Relaxed structures: Pm-3m TlBr(110) on P42/mnm SnO2(110)

3 cells of TlBr(110) on 3 of SnO2(110), with [1-11] along [1-10]; the film is strained by −0.7% and −1.8% in the plane and +1.2% along its normal. The learned potential PET-MAD placed the film on the substrate, for up to three pairs of terminations. DFT then relaxed up to 6 Å on each side of the interface, with the rest of the substrate held and the rest of the film rigid, and the same atoms of each slab alone.

The strained slab of Pm-3m TlBr(110) alone (21 Br and 21 Tl atoms), relaxed in r2SCAN+rVV10:
42
Lattice="0 6.7203 0 -9.6145 0 0 0 0 30.24" pbc="T T F"
Br -0.388 0.593 6.629
Tl -6.796 1.707 6.643
Br -3.593 2.833 6.629
Tl -0.386 3.947 6.643
Br -6.798 5.074 6.629
Tl -3.591 6.187 6.643
Br -5.192 0.595 9.393
Tl -1.985 1.711 9.4
Br -8.396 2.835 9.393
Tl -5.19 3.951 9.4
Br -1.987 5.075 9.393
Tl -8.395 6.191 9.4
Br -0.378 0.59 12.292
Tl -6.788 1.71 12.292
Br -3.583 2.83 12.292
Tl -0.378 3.951 12.292
Br -6.788 5.071 12.292
Tl -3.583 6.191 12.292
Br -5.185 0.59 15.119
Tl -1.98 1.71 15.119
Br -8.39 2.83 15.119
Tl -5.185 3.951 15.119
Br -1.98 5.071 15.119
Tl -8.39 6.191 15.119
Br -0.378 0.59 17.947
Tl -6.788 1.71 17.947
Br -3.583 2.83 17.947
Tl -0.378 3.951 17.947
Br -6.788 5.071 17.947
Tl -3.583 6.191 17.947
Br -5.192 0.594 20.849
Tl -1.985 1.71 20.846
Br -8.397 2.834 20.849
Tl -5.189 3.95 20.846
Br -1.987 5.074 20.849
Tl -8.394 6.19 20.846
Br -0.391 0.589 23.611
Tl -6.796 1.705 23.594
Br -3.596 2.829 23.611
Tl -0.387 3.945 23.594
Br -6.801 5.069 23.611
Tl -3.591 6.186 23.594
